Relaxed structures from a DFT study of the etch step (*O)2(*SiH)SiH + H(g) → (*O)2SiH2 + *SiH• (H• breaking the Si-Si dimer bond; O inserted in two of its back bonds) on Si(100)-(2×1), with one H on each dimer atom

They can include metastable forms and reference structures, such as a clean host or a free molecule. Learned potentials proposed many of the starting structures, and made any amorphous part.

A slab (H25O2Si56, net moment 1 μB), relaxed in r2SCAN+rVV10 with the first 32 atoms held:
83
Lattice="10.8715 0 0 0 10.8715 0 0 0 25" pbc="T T F"
H 0.806 0.806 6.005
H 6.239 0.804 6
H 1.912 1.912 6.005
H 7.35 1.914 6
H 3.524 3.524 6.005
H 8.957 3.522 6
H 4.63 4.63 6.005
H 10.068 4.632 6
H 0.804 6.239 6
H 6.242 6.242 6.005
H 7.348 7.348 6.005
H 1.914 7.35 6
H 3.522 8.957 6
H 8.959 8.959 6.005
H 4.632 10.068 6
H 10.066 10.066 6.005
Si 0 0 6.928
Si 5.436 0 6.928
Si 2.718 2.718 6.928
Si 8.154 2.718 6.928
Si 0 5.436 6.928
Si 5.436 5.436 6.928
Si 2.718 8.154 6.928
Si 8.154 8.154 6.928
Si 4.077 1.359 8.287
Si 9.513 1.359 8.287
Si 1.359 4.077 8.287
Si 6.795 4.077 8.287
Si 4.077 6.795 8.287
Si 9.513 6.795 8.287
Si 1.359 9.513 8.287
Si 6.795 9.513 8.287
Si 8.128 0.028 9.641
Si 0.001 2.726 9.642
Si 5.447 2.7 9.648
Si 8.157 5.421 9.617
Si 2.699 5.454 9.645
Si 0.038 8.118 9.638
Si 5.412 8.167 9.64
Si 2.732 0.002 9.675
Si 4.072 4.084 10.942
Si 6.8 6.795 10.923
Si 9.535 9.517 10.887
Si 1.402 1.431 11.008
Si 9.476 4.054 11
Si 6.778 1.36 11.079
Si 1.362 6.77 11.09
Si 4.065 9.483 11.077
Si 5.462 5.406 12.247
Si 8.165 8.178 12.205
Si 0.027 10.857 12.215
Si 2.734 2.856 12.403
Si 10.778 5.411 12.391
Si 8.169 2.715 12.45
Si 2.734 8.108 12.512
Si 5.405 10.865 12.456
Si 9.562 1.228 13.673
Si 6.772 4.143 13.738
Si 4.321 6.787 13.739
Si 9.434 6.875 13.677
Si 6.911 9.498 13.675
Si 1.294 9.563 13.716
Si 4.01 1.418 13.761
Si 1.134 3.992 13.807
Si 0.428 2.081 14.944
Si 7.686 5.966 14.941
Si 6.071 7.745 14.921
Si 10.364 8.644 14.917
Si 8.673 10.356 14.921
Si 2.205 0.468 14.955
Si 5.43 2.747 15.033
O 3.814 5.78 14.952
O 1.38 5.028 15.079
H 6.247 1.949 16
Si 2.596 5.576 15.999
H 0.025 2.468 16.329
H 8.095 5.602 16.33
H 5.609 8.097 16.297
H 10.719 8.256 16.313
H 8.289 10.743 16.31
H 2.562 0.085 16.353
H 2.183 6.856 16.616
H 3.006 4.585 17.017

A slab (H25O2Si56, net moment 1 μB), relaxed in r2SCAN+rVV10 with the first 32 atoms held:
83
Lattice="10.8715 0 0 0 10.8715 0 0 0 25" pbc="T T F"
H 0.806 0.806 6.005
H 6.239 0.804 6
H 1.912 1.912 6.005
H 7.35 1.914 6
H 3.524 3.524 6.005
H 8.957 3.522 6
H 4.63 4.63 6.005
H 10.068 4.632 6
H 0.804 6.239 6
H 6.242 6.242 6.005
H 7.348 7.348 6.005
H 1.914 7.35 6
H 3.522 8.957 6
H 8.959 8.959 6.005
H 4.632 10.068 6
H 10.066 10.066 6.005
Si 0 0 6.928
Si 5.436 0 6.928
Si 2.718 2.718 6.928
Si 8.154 2.718 6.928
Si 0 5.436 6.928
Si 5.436 5.436 6.928
Si 2.718 8.154 6.928
Si 8.154 8.154 6.928
Si 4.077 1.359 8.287
Si 9.513 1.359 8.287
Si 1.359 4.077 8.287
Si 6.795 4.077 8.287
Si 4.077 6.795 8.287
Si 9.513 6.795 8.287
Si 1.359 9.513 8.287
Si 6.795 9.513 8.287
Si 8.121 0.027 9.636
Si -0.001 2.73 9.641
Si 5.445 2.704 9.644
Si 2.698 5.449 9.642
Si 8.159 5.42 9.636
Si 0.045 8.108 9.634
Si 5.406 8.189 9.649
Si 2.738 10.863 9.665
Si 4.063 4.073 10.938
Si 6.778 6.799 10.925
Si 9.522 9.499 10.861
Si 1.389 1.396 10.974
Si 9.504 4.067 11.03
Si 6.773 1.366 11.072
Si 1.374 6.767 11.091
Si 4.076 9.521 11.109
Si 8.172 8.162 12.197
Si 0 10.839 12.184
Si 5.414 5.422 12.253
Si 8.164 2.709 12.437
Si 2.736 2.782 12.352
Si 10.829 5.411 12.446
Si 5.426 0.04 12.515
Si 2.74 8.115 12.504
Si 9.532 1.2 13.644
Si 6.824 4.216 13.638
Si 9.441 6.871 13.687
Si 1.255 9.535 13.669
Si 6.949 9.511 13.662
Si 3.98 1.439 13.83
Si 1.192 3.891 13.772
Si 4.332 6.847 13.772
Si 2.144 0.414 14.908
Si 0.381 2.037 14.906
Si 7.682 5.969 14.935
Si 6.112 7.782 14.907
Si 10.367 8.636 14.923
Si 8.685 10.349 14.93
O 1.758 4.677 15.112
O 3.876 6.048 15.138
Si 4.5 2.77 15.727
Si 3.202 4.767 15.855
H 5.924 3.056 16.063
H 2.484 0.004 16.301
H 10.869 2.464 16.284
H 8.079 5.575 16.318
H 5.65 8.14 16.279
H 10.764 8.253 16.309
H 8.285 10.759 16.307
H 3.988 1.97 16.884
H 2.981 5.096 17.282

A slab (H25O2Si56, net moment 1 μB), relaxed in r2SCAN+rVV10 with the first 32 atoms held:
83
Lattice="10.8715 0 0 0 10.8715 0 0 0 27.5" pbc="T T F"
H 0.806 0.806 6.005
H 6.239 0.804 6
H 1.912 1.912 6.005
H 7.35 1.914 6
H 3.524 3.524 6.005
H 8.957 3.522 6
H 4.63 4.63 6.005
H 10.068 4.632 6
H 0.804 6.239 6
H 6.242 6.242 6.005
H 7.348 7.348 6.005
H 1.914 7.35 6
H 3.522 8.957 6
H 8.959 8.959 6.005
H 4.632 10.068 6
H 10.066 10.066 6.005
Si 0 0 6.928
Si 5.436 0 6.928
Si 2.718 2.718 6.928
Si 8.154 2.718 6.928
Si 0 5.436 6.928
Si 5.436 5.436 6.928
Si 2.718 8.154 6.928
Si 8.154 8.154 6.928
Si 4.077 1.359 8.287
Si 9.513 1.359 8.287
Si 1.359 4.077 8.287
Si 6.795 4.077 8.287
Si 4.077 6.795 8.287
Si 9.513 6.795 8.287
Si 1.359 9.513 8.287
Si 6.795 9.513 8.287
Si 8.127 0.025 9.64
Si 5.454 2.706 9.648
Si 10.858 2.742 9.641
Si 2.699 5.454 9.645
Si 0.037 8.114 9.638
Si 5.427 8.154 9.642
Si 2.731 10.87 9.618
Si 8.152 5.422 9.674
Si 1.36 1.357 10.926
Si 4.07 4.08 10.942
Si 9.509 9.489 10.885
Si 6.724 6.753 11.006
Si 4.098 9.549 11
Si 6.794 1.375 11.077
Si 9.542 4.089 11.077
Si 1.384 6.79 11.09
Si 8.169 8.127 12.214
Si 10.848 10.859 12.203
Si 2.748 2.696 12.252
Si 5.3 5.42 12.4
Si 2.742 8.246 12.39
Si 5.439 10.855 12.449
Si 8.161 2.747 12.454
Si 0.044 5.419 12.513
Si 9.526 1.239 13.672
Si 4.008 1.38 13.74
Si 1.361 3.834 13.747
Si 9.461 6.86 13.715
Si 6.924 9.461 13.672
Si 1.278 9.59 13.677
Si 6.737 4.145 13.76
Si 4.163 7.018 13.803
Si 2.186 0.466 14.941
Si 0.404 2.078 14.92
Si 6.071 7.724 14.944
Si 10.38 8.661 14.917
Si 8.667 10.351 14.92
Si 5.397 2.734 15.029
O 2.351 4.338 14.974
Si 7.686 5.949 14.954
O 3.126 6.767 15.073
H 6.164 1.95 16.047
Si 2.586 5.561 16.008
H 2.55 0.058 16.33
H 0.05 2.538 16.297
H 5.684 8.128 16.328
H 10.768 8.306 16.313
H 8.279 10.737 16.309
H 8.069 5.59 16.352
H 1.323 5.99 16.648
H 3.593 5.145 17.009

A slab (H25O2Si56, net moment 1 μB), relaxed in r2SCAN+rVV10 with the first 32 atoms held:
83
Lattice="10.8715 0 0 0 10.8715 0 0 0 27.5" pbc="T T F"
H 0.806 0.806 6.005
H 6.239 0.804 6
H 1.912 1.912 6.005
H 7.35 1.914 6
H 3.524 3.524 6.005
H 8.957 3.522 6
H 4.63 4.63 6.005
H 10.068 4.632 6
H 0.804 6.239 6
H 6.242 6.242 6.005
H 7.348 7.348 6.005
H 1.914 7.35 6
H 3.522 8.957 6
H 8.959 8.959 6.005
H 4.632 10.068 6
H 10.066 10.066 6.005
Si 0 0 6.928
Si 5.436 0 6.928
Si 2.718 2.718 6.928
Si 8.154 2.718 6.928
Si 0 5.436 6.928
Si 5.436 5.436 6.928
Si 2.718 8.154 6.928
Si 8.154 8.154 6.928
Si 4.077 1.359 8.287
Si 9.513 1.359 8.287
Si 1.359 4.077 8.287
Si 6.795 4.077 8.287
Si 4.077 6.795 8.287
Si 9.513 6.795 8.287
Si 1.359 9.513 8.287
Si 6.795 9.513 8.287
Si 8.127 0.025 9.64
Si 5.454 2.707 9.648
Si 10.858 2.741 9.641
Si 2.699 5.454 9.644
Si 0.036 8.115 9.638
Si 5.427 8.153 9.643
Si 2.732 10.868 9.617
Si 8.151 5.422 9.675
Si 1.359 1.354 10.924
Si 4.069 4.081 10.941
Si 9.508 9.49 10.886
Si 6.723 6.752 11.008
Si 4.099 9.549 11
Si 6.794 1.376 11.078
Si 9.542 4.089 11.077
Si 1.384 6.791 11.089
Si 2.748 2.692 12.246
Si 8.169 8.127 12.215
Si 10.848 10.86 12.204
Si 5.297 5.421 12.402
Si 2.743 8.247 12.391
Si 5.439 10.856 12.449
Si 8.16 2.748 12.456
Si 0.046 5.419 12.512
Si 9.527 1.242 13.675
Si 4.009 1.38 13.736
Si 1.367 3.833 13.741
Si 9.462 6.86 13.716
Si 6.926 9.463 13.673
Si 1.278 9.591 13.677
Si 6.736 4.145 13.759
Si 4.162 7.02 13.806
Si 2.187 0.467 14.941
Si 0.408 2.082 14.92
Si 6.073 7.726 14.944
Si 10.381 8.661 14.918
Si 8.669 10.352 14.921
Si 5.414 2.715 15.027
O 2.374 4.337 14.955
Si 7.687 5.949 14.954
O 3.128 6.772 15.08
H 6.217 1.894 15.986
Si 2.577 5.558 15.999
H 2.551 0.058 16.329
H 0.056 2.544 16.297
H 5.687 8.128 16.329
H 10.769 8.306 16.314
H 8.282 10.736 16.31
H 8.069 5.591 16.352
H 1.297 5.974 16.614
H 3.566 5.146 17.018

A slab (H25O2Si56, net moment 1 μB), relaxed in r2SCAN+rVV10 with the first 32 atoms held:
83
Lattice="10.8715 0 0 0 10.8715 0 0 0 27.5" pbc="T T F"
H 0.806 0.806 6.006
H 6.239 0.804 6
H 1.912 1.912 6.006
H 7.35 1.914 6
H 3.524 3.524 6.006
H 8.957 3.522 6
H 4.63 4.63 6.006
H 10.068 4.632 6
H 0.804 6.239 6
H 6.242 6.242 6.006
H 7.348 7.348 6.006
H 1.914 7.35 6
H 3.522 8.957 6
H 8.959 8.959 6.006
H 4.632 10.068 6
H 10.066 10.066 6.006
Si 0 0 6.928
Si 5.436 0 6.928
Si 2.718 2.718 6.928
Si 8.154 2.718 6.928
Si 0 5.436 6.928
Si 5.436 5.436 6.928
Si 2.718 8.154 6.928
Si 8.154 8.154 6.928
Si 4.077 1.359 8.287
Si 9.513 1.359 8.287
Si 1.359 4.077 8.287
Si 6.795 4.077 8.287
Si 4.077 6.795 8.287
Si 9.513 6.795 8.287
Si 1.359 9.513 8.287
Si 6.795 9.513 8.287
Si 8.128 0.028 9.641
Si 0.001 2.727 9.643
Si 5.447 2.7 9.649
Si 8.157 5.421 9.618
Si 2.7 5.454 9.645
Si 0.039 8.118 9.638
Si 5.413 8.167 9.641
Si 2.732 0.003 9.675
Si 4.073 4.085 10.943
Si 6.8 6.795 10.924
Si 9.535 9.517 10.887
Si 1.402 1.432 11.009
Si 9.476 4.054 11.001
Si 6.778 1.36 11.079
Si 1.362 6.77 11.09
Si 4.065 9.483 11.077
Si 5.463 5.406 12.248
Si 8.165 8.178 12.205
Si 0.027 10.857 12.216
Si 2.734 2.857 12.404
Si 10.778 5.411 12.391
Si 8.168 2.716 12.451
Si 2.734 8.109 12.511
Si 5.405 10.866 12.456
Si 9.562 1.228 13.673
Si 6.772 4.142 13.74
Si 4.321 6.788 13.74
Si 9.434 6.875 13.677
Si 6.911 9.498 13.675
Si 1.294 9.564 13.716
Si 4.011 1.419 13.762
Si 1.134 3.993 13.808
Si 0.428 2.081 14.945
Si 7.686 5.965 14.942
Si 6.072 7.746 14.921
Si 10.364 8.644 14.917
Si 8.673 10.356 14.921
Si 2.206 0.468 14.955
Si 5.428 2.75 15.038
O 3.811 5.784 14.954
O 1.378 5.029 15.08
H 6.252 1.945 15.993
Si 2.592 5.582 15.999
H 0.025 2.467 16.33
H 8.096 5.604 16.331
H 5.608 8.098 16.297
H 10.719 8.256 16.314
H 8.29 10.743 16.31
H 2.561 0.085 16.354
H 2.176 6.864 16.61
H 3.001 4.597 17.023

A slab (H25O2Si56, net moment 1 μB), relaxed in r2SCAN+rVV10 with the first 32 atoms held:
83
Lattice="10.8715 0 0 0 10.8715 0 0 0 27.5" pbc="T T F"
H 0.806 0.806 6.005
H 6.239 0.804 6
H 1.912 1.912 6.005
H 7.35 1.914 6
H 3.524 3.524 6.005
H 8.957 3.522 6
H 4.63 4.63 6.005
H 10.068 4.632 6
H 0.804 6.239 6
H 6.242 6.242 6.005
H 7.348 7.348 6.005
H 1.914 7.35 6
H 3.522 8.957 6
H 8.959 8.959 6.005
H 4.632 10.068 6
H 10.066 10.066 6.005
Si 0 0 6.928
Si 5.436 0 6.928
Si 2.718 2.718 6.928
Si 8.154 2.718 6.928
Si 0 5.436 6.928
Si 5.436 5.436 6.928
Si 2.718 8.154 6.928
Si 8.154 8.154 6.928
Si 4.077 1.359 8.287
Si 9.513 1.359 8.287
Si 1.359 4.077 8.287
Si 6.795 4.077 8.287
Si 4.077 6.795 8.287
Si 9.513 6.795 8.287
Si 1.359 9.513 8.287
Si 6.795 9.513 8.287
Si 8.127 0.025 9.64
Si 5.454 2.707 9.648
Si 10.858 2.741 9.641
Si 2.7 5.454 9.645
Si 0.037 8.115 9.638
Si 5.427 8.153 9.643
Si 2.733 10.867 9.617
Si 8.151 5.422 9.674
Si 1.359 1.353 10.923
Si 4.07 4.082 10.942
Si 9.509 9.49 10.886
Si 6.723 6.752 11.009
Si 4.099 9.548 11.002
Si 6.794 1.375 11.078
Si 9.541 4.09 11.076
Si 1.384 6.791 11.089
Si 2.748 2.691 12.245
Si 8.169 8.127 12.215
Si 10.848 10.86 12.204
Si 5.297 5.421 12.404
Si 2.743 8.245 12.394
Si 5.439 10.856 12.449
Si 8.161 2.748 12.455
Si 0.045 5.42 12.51
Si 9.529 1.244 13.675
Si 4.01 1.381 13.737
Si 1.367 3.834 13.735
Si 9.463 6.861 13.715
Si 6.928 9.464 13.672
Si 1.279 9.592 13.677
Si 6.737 4.145 13.759
Si 4.164 7.02 13.811
Si 2.188 0.468 14.941
Si 0.41 2.085 14.92
O 2.376 4.347 14.944
Si 6.076 7.728 14.944
Si 10.381 8.663 14.918
Si 8.67 10.354 14.921
Si 5.408 2.723 15.029
Si 7.688 5.949 14.954
O 3.138 6.777 15.093
H 6.201 1.909 16.002
Si 2.563 5.562 15.997
H 2.552 0.06 16.33
H 0.058 2.548 16.296
H 5.691 8.13 16.329
H 10.768 8.308 16.314
H 8.282 10.738 16.309
H 8.071 5.591 16.352
H 1.271 5.98 16.586
H 3.528 5.146 17.037

A slab (H25O2Si56, net moment 1 μB), relaxed in r2SCAN+rVV10 with the first 32 atoms held:
83
Lattice="10.8715 0 0 0 10.8715 0 0 0 27.5" pbc="T T F"
H 0.806 0.806 6.005
H 6.239 0.804 6
H 1.912 1.912 6.005
H 7.35 1.914 6
H 3.524 3.524 6.005
H 8.957 3.522 6
H 4.63 4.63 6.005
H 10.068 4.632 6
H 0.804 6.239 6
H 6.242 6.242 6.005
H 7.348 7.348 6.005
H 1.914 7.35 6
H 3.522 8.957 6
H 8.959 8.959 6.005
H 4.632 10.068 6
H 10.066 10.066 6.005
Si 0 0 6.928
Si 5.436 0 6.928
Si 2.718 2.718 6.928
Si 8.154 2.718 6.928
Si 0 5.436 6.928
Si 5.436 5.436 6.928
Si 2.718 8.154 6.928
Si 8.154 8.154 6.928
Si 4.077 1.359 8.287
Si 9.513 1.359 8.287
Si 1.359 4.077 8.287
Si 6.795 4.077 8.287
Si 4.077 6.795 8.287
Si 9.513 6.795 8.287
Si 1.359 9.513 8.287
Si 6.795 9.513 8.287
Si 8.127 0.025 9.641
Si 5.454 2.707 9.648
Si 10.858 2.741 9.641
Si 2.699 5.454 9.644
Si 0.036 8.115 9.638
Si 5.427 8.153 9.642
Si 2.733 10.868 9.617
Si 8.151 5.422 9.675
Si 1.359 1.353 10.923
Si 4.07 4.081 10.941
Si 9.508 9.49 10.887
Si 6.723 6.752 11.008
Si 4.1 9.549 11
Si 6.794 1.376 11.078
Si 9.543 4.089 11.077
Si 1.384 6.791 11.089
Si 2.748 2.69 12.245
Si 8.169 8.126 12.215
Si 10.848 10.86 12.205
Si 5.297 5.42 12.402
Si 2.743 8.247 12.391
Si 5.439 10.856 12.45
Si 8.16 2.748 12.456
Si 0.047 5.419 12.512
Si 9.528 1.243 13.676
Si 4.01 1.379 13.735
Si 1.369 3.832 13.739
Si 9.463 6.859 13.716
Si 6.927 9.463 13.673
Si 1.279 9.591 13.677
Si 6.736 4.145 13.759
Si 4.162 7.02 13.807
Si 2.189 0.467 14.941
Si 0.41 2.083 14.921
O 2.379 4.339 14.949
Si 6.073 7.726 14.944
Si 10.382 8.661 14.918
Si 8.671 10.352 14.922
Si 5.398 2.732 15.027
Si 7.686 5.949 14.955
O 3.127 6.775 15.08
H 6.174 1.933 16.027
Si 2.581 5.557 15.997
H 2.554 0.058 16.329
H 0.059 2.545 16.297
H 5.686 8.128 16.329
H 10.771 8.305 16.314
H 8.284 10.734 16.311
H 8.068 5.59 16.353
H 1.301 5.966 16.616
H 3.574 5.144 17.013
